Relaxed surfaces of AgHg2AlTe4 (I-42m)

Miller indices refer to the conventional cell with roughly a = 6.5 Å, c = 12.8 Å. A slab's termination, or an adsorbate's site, needn't be the most stable one. Unless it was free, the lattice is the bulk crystal's, which may come from another functional.

A (001) slab (2 Ag, 2 Al, 4 Hg and 8 Te atoms), relaxed in r2SCAN+rVV10 with the first 8 atoms held:
16
Lattice="6.4335 0 0 0 6.4335 0 0 0 25.469" pbc="T T F"
Hg 3.217 0 10.333
Hg 0 3.217 10.333
Te 1.672 1.672 12.004
Te 4.762 4.762 12.004
Ag 0 0 13.465
Al 3.217 3.217 13.465
Te 4.762 1.672 14.927
Te 1.672 4.762 14.927
Al 0 0 6.581
Ag 3.217 3.217 8.234
Te 5.047 1.387 8.631
Te 1.387 5.047 8.631
Hg 3.217 0 16.632
Hg 0 3.217 16.632
Te 0.986 0.986 18.219
Te 5.448 5.448 18.219
